Relaxed point defects in Al2C (P63/mmc)

Each is one defect in a periodic cell, named by the atoms that it adds and removes. Nearby atoms may have rearranged, and its site needn't be the most stable one. Unless it was free, the lattice is the bulk crystal's, which may come from another functional.

One interstitial H atom (Al48C24H, charge +1), loosely relaxed in r2SCAN:
73
Lattice="-9.365 -5.4069 0 0 -10.8138 0 -6.2433 0 9.329" pbc="T T T"
C -7.775 -13.505 0.015
C -9.348 -10.81 0.016
C -6.223 -10.798 0.022
C -3.103 -10.802 0.047
C -7.793 -8.095 0.013
C -4.67 -8.094 0.022
C -6.228 -5.396 0.028
C -3.104 -5.405 0.021
C -4.661 -2.693 0.027
C -1.546 -2.702 0.027
C -1.543 -8.109 0.069
C -9.351 -5.399 0.064
Al -7.782 -11.706 1.025
Al -4.671 -11.714 1.048
Al -9.346 -9.015 1.028
Al -6.229 -8.995 1.026
Al -4.668 -6.297 1.049
Al -6.215 -3.598 1.049
Al -3.107 -3.609 1.047
Al -9.285 -14.383 1.094
Al -3.16 -8.973 1.101
Al -7.78 -6.305 1.053
Al -1.541 -6.296 1.052
Al -1.541 -0.958 1.101
Al -7.79 -11.768 3.612
Al -9.404 -8.969 3.614
Al -6.171 -8.964 3.621
Al -9.344 -14.416 3.686
Al -10.917 -11.705 3.664
Al -4.659 -11.711 3.661
Al -3.102 -8.998 3.688
Al -10.919 -6.294 3.687
Al -7.79 -6.29 3.662
Al -4.66 -6.291 3.667
Al -6.226 -3.604 3.664
Al -3.118 -3.595 3.666
C -6.228 -10.802 4.641
C -7.788 -8.102 4.649
C -10.901 -13.505 4.691
C -12.467 -10.802 4.688
C -9.344 -10.801 4.67
C -10.918 -8.1 4.688
C -4.657 -8.093 4.7
C -12.475 -5.395 4.696
C -9.348 -5.404 4.699
C -6.226 -5.402 4.687
C -7.784 -2.7 4.688
C -4.673 -2.693 4.693
Al -7.787 -9.905 5.445
Al -12.459 -12.598 5.717
Al -9.339 -12.612 5.709
Al -10.918 -9.896 5.705
Al -4.661 -9.903 5.708
Al -12.475 -7.201 5.714
Al -9.352 -7.205 5.708
Al -6.219 -7.192 5.706
Al -10.907 -4.496 5.719
Al -7.778 -4.5 5.713
Al -4.664 -4.499 5.709
Al -6.232 -1.797 5.705
H -7.49 -9.715 7.035
Al -14.021 -15.308 8.34
Al -12.459 -12.601 8.327
Al -9.346 -12.615 8.339
Al -14.033 -9.898 8.322
Al -10.913 -9.891 8.332
Al -12.471 -7.188 8.326
Al -9.353 -7.201 8.337
Al -6.226 -7.195 8.336
Al -10.91 -4.493 8.335
Al -7.792 -4.497 8.328
Al -6.235 -1.792 8.331
Al -7.793 -9.908 8.595

One interstitial H atom (Al48C24H, atomic moments summing to 0.3 μB), loosely relaxed in r2SCAN:
73
Lattice="-9.365 -5.4069 0 0 -10.8138 0 -6.2433 0 9.329" pbc="T T T"
C -9.35 -16.209 0
C -9.349 -10.8 0.004
C -3.101 -10.801 0.019
C -7.788 -8.098 0.005
C -1.543 -8.097 0
C -6.224 -5.396 0.004
C -3.102 -5.395 0.004
Al -9.354 -14.412 0.989
Al -7.786 -11.716 1.022
Al -4.68 -11.714 1.026
Al -9.355 -9 1.024
Al -6.221 -9.004 1.02
Al -3.105 -8.996 1.025
Al -7.779 -6.297 1.024
Al -4.661 -6.307 1.023
Al -1.539 -6.293 1.028
Al -6.231 -3.589 1.022
Al -3.1 -3.589 1.021
Al -1.543 -0.898 1.025
H -10.599 -15.111 2.329
Al -10.91 -11.697 3.64
Al -7.789 -11.715 3.641
Al -4.683 -11.712 3.636
Al -9.356 -8.997 3.641
Al -6.224 -9.003 3.644
Al -3.11 -8.995 3.639
Al -10.908 -6.303 3.639
Al -7.782 -6.299 3.637
Al -4.67 -6.305 3.64
Al -6.235 -3.589 3.643
Al -3.105 -3.588 3.643
Al -9.359 -14.411 3.672
C -12.468 -16.206 4.644
C -10.912 -13.505 4.665
C -12.47 -10.801 4.659
C -9.348 -10.804 4.66
C -6.23 -10.807 4.67
C -10.91 -8.099 4.672
C -7.787 -8.1 4.662
C -4.667 -8.101 4.673
C -9.348 -5.397 4.662
C -6.227 -5.398 4.661
C -7.79 -2.696 4.679
C -4.669 -2.694 4.668
Al -12.474 -12.601 5.683
Al -9.346 -12.601 5.692
Al -10.907 -9.9 5.687
Al -7.788 -9.905 5.678
Al -4.664 -9.905 5.681
Al -12.471 -7.194 5.68
Al -9.342 -7.199 5.687
Al -6.227 -7.196 5.688
Al -10.912 -4.498 5.681
Al -7.784 -4.503 5.691
Al -4.666 -4.496 5.68
Al -6.219 -1.791 5.696
Al -14.027 -15.307 8.305
Al -12.465 -12.595 8.297
Al -9.351 -12.599 8.311
Al -14.032 -9.899 8.314
Al -10.906 -9.901 8.312
Al -7.795 -9.899 8.31
Al -12.47 -7.197 8.309
Al -9.346 -7.194 8.306
Al -6.228 -7.185 8.302
Al -10.91 -4.493 8.317
Al -7.788 -4.494 8.304
Al -6.229 -1.791 8.31
C -14.031 -13.505 9.313
C -10.911 -13.506 9.323
C -12.474 -10.803 9.325
C -10.907 -8.101 9.322
C -7.788 -2.693 9.319
